Relaxed surfaces of Cs2AgTlCl6 (Fm-3m)

Miller indices refer to the conventional cell with roughly a = 10.5 Å. A slab's termination, or an adsorbate's site, needn't be the most stable one. Unless it was free, the lattice is the bulk crystal's, which may come from another functional.

A (110) slab (3 Ag, 18 Cl, 6 Cs and 3 Tl atoms), relaxed in r2SCAN+rVV10:
30
Lattice="7.4335 0 0 0 10.5126 0 0 0 27.5099" pbc="T T F"
Cl 1.781 0 8.299
Cl 5.652 0 8.299
Tl 3.717 0 9.852
Cl 3.717 2.799 9.921
Cl 3.717 7.714 9.921
Ag 3.717 5.256 10.096
Cs 0 2.44 10.165
Cs 0 8.072 10.165
Cl 1.98 0 11.865
Cl 5.454 0 11.865
Cl 1.791 5.256 11.905
Cl 5.642 5.256 11.905
Ag 0 0 13.755
Cl 0 2.585 13.755
Cs 3.717 2.604 13.755
Tl 0 5.256 13.755
Cl 0 7.928 13.755
Cs 3.717 7.908 13.755
Cl 1.98 0 15.644
Cl 5.454 0 15.644
Cl 1.791 5.256 15.605
Cl 5.642 5.256 15.605
Cs 0 2.44 17.345
Cs 0 8.072 17.345
Ag 3.717 5.256 17.414
Cl 3.717 2.799 17.589
Cl 3.717 7.714 17.589
Tl 3.717 0 17.658
Cl 1.781 0 19.211
Cl 5.652 0 19.211

A (110) slab (3 Ag, 18 Cl, 6 Cs and 3 Tl atoms), relaxed in r2SCAN+rVV10 with the first 10 atoms held:
30
Lattice="7.4335 0 0 0 10.5126 0 0 0 25.6821" pbc="T T F"
Cl 1.869 0 11.927
Cl 5.565 0 11.927
Cl 1.848 5.256 11.907
Cl 5.585 5.256 11.907
Tl 3.717 0 13.775
Cs 0 2.628 13.775
Cl 3.717 2.614 13.775
Ag 3.717 5.256 13.775
Cs 0 7.884 13.775
Cl 3.717 7.899 13.775
Cl 1.943 5.256 8.269
Cl 5.49 5.256 8.269
Cl 1.727 0 8.54
Cl 5.707 0 8.54
Tl 0 5.256 9.794
Cs 3.717 2.696 9.886
Cs 3.717 7.816 9.886
Ag 0 0 10.154
Cl 0 2.72 10.345
Cl 0 7.793 10.345
Cl 1.892 0 15.69
Cl 5.541 0 15.69
Cl 1.922 5.256 15.733
Cl 5.512 5.256 15.733
Cs 3.717 2.618 17.16
Cs 3.717 7.894 17.16
Ag 0 0 17.616
Tl 0 5.256 17.806
Cl 0 2.342 18.101
Cl 0 8.171 18.101

A (111) slab (6 Ag, 36 Cl, 12 Cs and 6 Tl atoms), relaxed in r2SCAN+rVV10 with the first 38 atoms held:
60
Lattice="7.4335 0 0 0 12.8753 0 0 0 34.5884" pbc="T T F"
Cs 0 0 12.742
Cl 3.717 0.012 12.734
Cl 1.869 3.213 12.734
Cl 5.565 3.213 12.734
Cl 0 6.449 12.734
Cs 3.717 6.438 12.742
Cl 1.848 9.651 12.734
Cl 5.585 9.651 12.734
Ag 0 4.292 14.259
Ag 3.717 10.729 14.259
Cl 0 2.134 15.785
Cs 3.717 2.146 15.777
Cl 1.869 5.371 15.785
Cl 5.565 5.371 15.785
Cs 0 8.584 15.777
Cl 3.717 8.572 15.785
Cl 1.848 11.808 15.785
Cl 5.585 11.808 15.785
Tl 0 0 17.294
Tl 3.717 6.438 17.294
Cl 1.848 1.067 18.803
Cl 5.585 1.067 18.803
Cs 0 4.292 18.812
Cl 3.717 4.304 18.803
Cl 1.869 7.505 18.803
Cl 5.565 7.505 18.803
Cl 0 10.741 18.803
Cs 3.717 10.729 18.812
Ag 3.717 2.146 20.329
Ag 0 8.584 20.329
Cs 0 0 21.846
Cs 3.717 6.438 21.846
Cl 1.848 3.225 21.855
Cl 5.585 3.225 21.855
Cl 0 6.426 21.855
Cl 1.869 9.662 21.855
Cl 5.565 9.662 21.855
Cl 3.717 12.863 21.855
Cl 0 10.249 9.111
Ag 0 12.616 9.3
Cl 1.964 1.176 9.519
Cl 5.469 1.176 9.519
Cl 3.717 4.306 9.804
Cs 0 4.384 9.845
Cl 1.912 7.44 9.84
Cl 5.521 7.44 9.84
Cs 3.717 10.529 9.853
Tl 0 8.481 11.133
Tl 3.717 2.213 11.201
Tl 3.717 10.662 23.387
Tl 0 4.394 23.455
Cs 3.717 2.347 24.735
Cl 1.912 5.436 24.748
Cl 5.521 5.436 24.748
Cs 0 8.492 24.743
Cl 3.717 8.569 24.784
Cl 1.964 11.699 25.07
Cl 5.469 11.699 25.07
Ag 0 0.26 25.289
Cl 0 2.627 25.477

A (311) slab (8 Ag, 48 Cl, 16 Cs and 8 Tl atoms), relaxed in r2SCAN+rVV10 with the first 22 atoms held:
80
Lattice="12.8753 0 0 4.2918 14.2341 0 0 0 29.0587" pbc="T T F"
Tl 10.729 0.647 12.945
Tl 12.875 7.764 12.945
Cs 6.438 1.941 13.737
Cl 12.863 1.934 13.733
Cl 7.505 5.501 13.75
Cl 13.942 5.512 13.733
Cs 8.584 9.058 13.737
Cl 15.009 9.051 13.733
Cl 9.651 12.618 13.75
Cl 16.088 12.629 13.733
Ag 2.146 3.235 14.529
Ag 4.292 10.352 14.529
Cl 3.225 0.958 15.326
Cl 9.662 0.969 15.309
Cl 4.304 4.536 15.326
Cs 10.729 4.529 15.322
Cl 5.371 8.075 15.326
Cl 11.808 8.086 15.309
Cs 12.875 11.646 15.322
Cl 6.449 11.653 15.326
Tl 6.438 5.823 16.114
Tl 8.584 12.94 16.114
Cl 4.849 11.584 8.531
Cl 1.983 1.8 8.567
Ag 5.524 13.819 8.788
Cl 3.364 4.883 9.021
Cl 4.393 8.244 9.001
Cl 9.876 4.773 9.068
Cl 11.813 11.966 9.143
Cs 8.609 1.304 9.253
Cs 10.71 8.402 9.276
Tl 4.172 2.72 9.832
Tl 6.219 9.647 9.811
Cl 8.254 11.1 9.993
Cl 5.104 0.396 10.078
Cl 11.847 0.286 10.559
Cl 6.454 3.707 10.581
Cl 13.882 7.482 10.588
Cl 7.596 7.59 10.602
Cs 12.822 3.975 10.659
Cs 14.852 10.981 10.672
Ag 8.598 5.173 11.213
Ag 10.58 12.333 11.26
Cs 4.319 6.459 12.142
Cl 5.33 10.204 12.149
Cl 3.135 2.777 12.176
Cl 9.676 2.889 12.235
Cl 12.854 13.631 12.23
Cl 10.719 6.478 12.268
Cl 11.72 10.025 12.256
Cs 6.446 13.586 12.311
Cs 12.867 0.001 16.747
Cl 7.592 3.562 16.803
Cl 8.594 7.109 16.791
Cl 9.637 10.698 16.823
Cl 10.751 14.19 16.829
Cl 1.108 3.383 16.91
Cs 14.994 7.128 16.917
Cl 3.303 10.81 16.883
Ag 8.733 1.254 17.798
Ag 10.715 8.414 17.846
Cs 4.461 2.606 18.386
Cs 6.491 9.613 18.4
Cl 11.717 5.997 18.457
Cl 5.431 6.105 18.471
Cl 12.859 9.88 18.477
Cl 7.466 13.301 18.5
Cl 14.209 13.191 18.981
Cl 11.059 2.487 19.066
Tl 13.094 3.94 19.247
Tl 15.141 10.867 19.227
Cs 8.603 5.186 19.783
Cs 10.704 12.283 19.805
Cl 7.499 1.621 19.916
Cl 3.074 8.704 20.038
Cl 9.436 8.814 19.991
Cl 2.045 5.343 20.057
Ag 5.205 14.002 20.271
Cl 1.588 2.003 20.528
Cl 4.455 11.788 20.492

A (210) slab (5 Ag, 30 Cl, 10 Cs and 5 Tl atoms), relaxed in r2SCAN+rVV10 with the first 20 atoms held:
50
Lattice="10.5126 0 0 -5.2563 11.7535 0 0 0 29.2895" pbc="T T F"
Cl 5.256 0.013 12.891
Cs -2.628 5.877 12.885
Cs 2.628 5.877 12.885
Cl 5.256 11.741 12.878
Cl 5.256 8.234 14.047
Ag 0 2.351 14.06
Cl 2.643 2.351 14.06
Tl 5.256 2.351 14.06
Cl 7.87 2.351 14.06
Cl 0 8.221 14.073
Cl 0 4.714 15.242
Cl 5.256 4.688 15.229
Cs -2.628 10.578 15.236
Cs 2.628 10.578 15.236
Cl 0 1.169 16.424
Cl 5.256 1.182 16.398
Cl -2.614 7.052 16.411
Tl 0 7.052 16.411
Cl 2.614 7.052 16.411
Ag 5.256 7.052 16.411
Cl 0 2.649 8.055
Cl 2.751 4.574 9.308
Cl 7.762 4.574 9.308
Tl 0 4.675 9.379
Ag 5.256 4.842 9.454
Cl 5.256 10.753 9.461
Cl 0 7.011 10.138
Cs 2.493 1.214 10.664
Cs 8.02 1.214 10.664
Cl 5.256 7.088 10.716
Tl 5.256 9.442 11.607
Cl 5.256 3.394 11.676
Cl 0 3.6 11.732
Ag 0 9.296 11.675
Cl -2.52 9.485 11.699
Cl 2.52 9.485 11.699
Cs 2.594 3.564 17.522
Cs 7.919 3.564 17.522
Cl 5.256 9.622 17.513
Cl 0 9.382 17.594
Ag 5.256 0.008 18.729
Cl 5.256 5.939 18.75
Cl 0 5.971 18.783
Tl 0 0.099 18.895
Cl 2.785 0.066 18.912
Cl 7.727 0.066 18.912
Cs -2.793 8.274 19.593
Cs 2.793 8.274 19.593
Cl 0 2.406 19.792
Cl 5.256 10.395 20.971

A (331) slab (5 Ag, 30 Cl, 10 Cs and 5 Tl atoms), relaxed in r2SCAN+rVV10 with the first 21 atoms held:
50
Lattice="7.4335 0 0 3.7168 16.201 0 0 0 29.6248" pbc="T T F"
Tl 7.434 5.116 12.401
Cs 3.717 2.558 13.004
Cl 7.434 2.572 13
Cl 5.565 10.661 13.014
Cl 9.302 10.661 13.014
Ag 0 0 13.607
Cl 1.848 5.54 14.2
Cl 5.585 5.54 14.2
Cl 3.717 13.629 14.213
Cs 7.434 13.643 14.209
Tl 3.717 11.085 14.812
Cl 1.869 0.429 15.425
Cl 5.565 0.429 15.425
Cl 3.717 8.541 15.412
Cs 7.434 8.527 15.415
Ag 3.717 5.969 16.018
Cl 3.717 3.397 16.625
Cs 7.434 3.411 16.621
Cl 5.565 11.509 16.611
Cl 9.302 11.509 16.611
Tl 3.717 0.853 17.224
Cl 5.473 14.66 8.289
Cl 9.394 14.66 8.289
Cl 3.717 1.42 8.558
Cs 7.434 1.401 9.344
Ag 3.717 3.503 9.694
Tl 7.434 15.144 9.746
Cl 1.803 4.861 10.482
Cl 5.631 4.861 10.482
Cl 7.434 12.582 10.626
Cs 3.717 12.964 10.78
Ag 7.434 10.187 11.264
Cl 7.434 7.742 11.657
Cl 5.699 15.855 11.678
Cl 9.168 15.855 11.678
Cs 3.717 7.621 12.045
Cl 1.762 6.492 17.733
Cl 5.672 6.492 17.733
Cs 3.717 14.638 17.727
Cl 7.434 14.329 17.866
Ag 7.434 11.922 18.424
Cl 1.858 1.209 18.877
Cl 5.576 1.209 18.877
Cs 3.717 9.171 18.978
Cl 7.434 9.61 19.165
Tl 7.434 6.701 19.812
Cl 7.434 4.181 20.027
Cs 3.717 4.319 20.062
Cl 1.95 7.227 21.252
Cl 5.484 7.227 21.252

A (100) slab (3 Ag, 18 Cl, 6 Cs and 3 Tl atoms), relaxed in r2SCAN+rVV10 with the first 10 atoms held:
30
Lattice="7.4335 0 0 0 7.4335 0 0 0 29.5352" pbc="T T F"
Tl 0 0 13.446
Cl 1.848 1.848 13.446
Cl 5.585 1.848 13.446
Ag 3.717 3.717 13.446
Cl 1.848 5.585 13.446
Cl 5.585 5.585 13.446
Cl 0 0 16.06
Cs 3.717 0 16.074
Cs 0 3.717 16.074
Cl 3.717 3.717 16.089
Cl 1.89 1.89 8.084
Cl 5.544 1.89 8.084
Cl 1.89 5.544 8.084
Cl 5.544 5.544 8.084
Ag 0 0 8.195
Tl 3.717 3.717 8.255
Cs 3.717 0 10.718
Cs 0 3.717 10.718
Cl 0 0 10.812
Cl 3.717 3.717 10.835
Cl 1.875 1.875 18.664
Cl 5.559 1.875 18.664
Tl 3.717 3.717 18.714
Cl 1.875 5.559 18.664
Cl 5.559 5.559 18.664
Ag 0 0 18.842
Cs 3.717 0 21.037
Cs 0 3.717 21.037
Cl 0 0 21.422
Cl 3.717 3.717 21.35

A (211) slab (5 Ag, 30 Cl, 10 Cs and 5 Tl atoms), relaxed in r2SCAN+rVV10 with the first 14 atoms held:
50
Lattice="7.4335 0 0 0 18.2084 0 0 0 27.1212" pbc="T T F"
Cl 1.848 1.526 12.494
Cl 5.585 1.526 12.494
Cl 1.869 10.613 12.482
Cl 5.565 10.613 12.482
Cl 3.717 7.595 13.549
Tl 0 3.035 13.561
Cs 0 7.587 13.561
Ag 0 12.139 13.561
Cs 0 16.691 13.561
Cl 3.717 16.683 13.572
Cl 1.848 4.544 14.628
Cl 5.585 4.544 14.628
Cl 1.869 13.665 14.639
Cl 5.565 13.665 14.639
Cl 0.106 13.697 7.456
Cl 1.34 4.609 8.088
Ag 7.405 6.121 9.28
Cl 3.77 1.452 9.357
Cs 0.095 1.7 9.372
Cs 0.074 10.51 9.368
Cl 3.8 10.839 9.369
Tl 0.013 15.193 9.358
Cl 5.51 16.58 10.031
Cl 1.909 16.608 10.118
Cl 1.957 7.621 10.329
Cl 5.725 7.611 10.274
Cs 3.607 4.438 11.229
Tl 3.749 9.124 11.294
Cl 7.413 13.519 11.298
Ag 3.743 18.206 11.363
Cl 7.354 4.563 11.475
Cs 3.701 13.649 11.602
Cs 3.701 10.629 15.519
Cl 7.354 1.507 15.646
Ag 3.743 6.072 15.758
Cl 7.413 10.759 15.823
Tl 3.749 15.154 15.827
Cs 3.607 1.632 15.892
Cl 1.957 16.657 16.792
Cl 5.725 16.667 16.847
Cl 1.909 7.67 17.003
Cl 5.51 7.697 17.09
Cs 0.095 4.369 17.749
Cl 3.77 4.617 17.765
Tl 0.013 9.084 17.763
Cl 3.8 13.439 17.752
Cs 0.074 13.768 17.754
Ag 7.405 18.157 17.841
Cl 1.34 1.46 19.034
Cl 0.106 10.581 19.665

A (221) slab (6 Ag, 36 Cl, 12 Cs and 6 Tl atoms), relaxed in r2SCAN+rVV10 with the first 24 atoms held:
60
Lattice="7.4335 0 0 0 22.3006 0 0 0 28.6351" pbc="T T F"
Cl 0 2.491 12.556
Cs 3.717 2.478 12.561
Cs 0 13.628 12.561
Cl 3.717 13.615 12.565
Ag 0 0 13.437
Cl 1.848 5.572 13.427
Cl 5.585 5.572 13.427
Tl 3.717 11.15 13.437
Cl 1.848 16.729 13.446
Cl 5.585 16.729 13.446
Cs 0 8.672 14.313
Cl 3.717 8.686 14.308
Cl 0 19.809 14.318
Cs 3.717 19.823 14.313
Cl 1.869 0.623 15.198
Cl 5.565 0.623 15.198
Ag 3.717 6.195 15.189
Cl 1.869 11.766 15.179
Cl 5.565 11.766 15.179
Tl 0 17.345 15.189
Cs 0 3.717 16.065
Cl 3.717 3.703 16.07
Cl 0 14.881 16.06
Cs 3.717 14.867 16.065
Cl 1.78 20.416 8.39
Cl 5.653 20.416 8.39
Cs 0 1.236 9.279
Cl 3.717 1.301 9.265
Tl 3.717 21.147 9.75
Cl 1.896 4.322 10.032
Cl 5.538 4.322 10.032
Cl 3.717 18.096 10.637
Cs 0 18.731 10.791
Cs 3.717 7.362 10.934
Cl 0 7.535 10.948
Tl 0 5.07 11.496
Ag 3.717 15.947 11.717
Cl 1.835 10.616 11.848
Cl 5.599 10.616 11.848
Cl 1.964 21.473 11.809
Cl 5.469 21.473 11.809
Ag 0 12.476 16.822
Tl 3.717 1.318 16.924
Cl 1.739 6.744 17.141
Cl 5.695 6.744 17.141
Cl 1.735 17.734 17.178
Cl 5.698 17.734 17.178
Cs 3.717 9.707 17.622
Ag 3.717 19.083 17.655
Cs 0 21.227 17.676
Cl 0 10.194 17.805
Cl 3.717 21.36 18.37
Cl 1.866 1.89 18.764
Cl 5.567 1.89 18.764
Tl 0 7.717 18.941
Ag 0 3.341 19.513
Cs 3.717 5.356 19.665
Cl 1.962 8.399 20.324
Cl 5.472 8.399 20.324
Cl 0 5.465 20.545
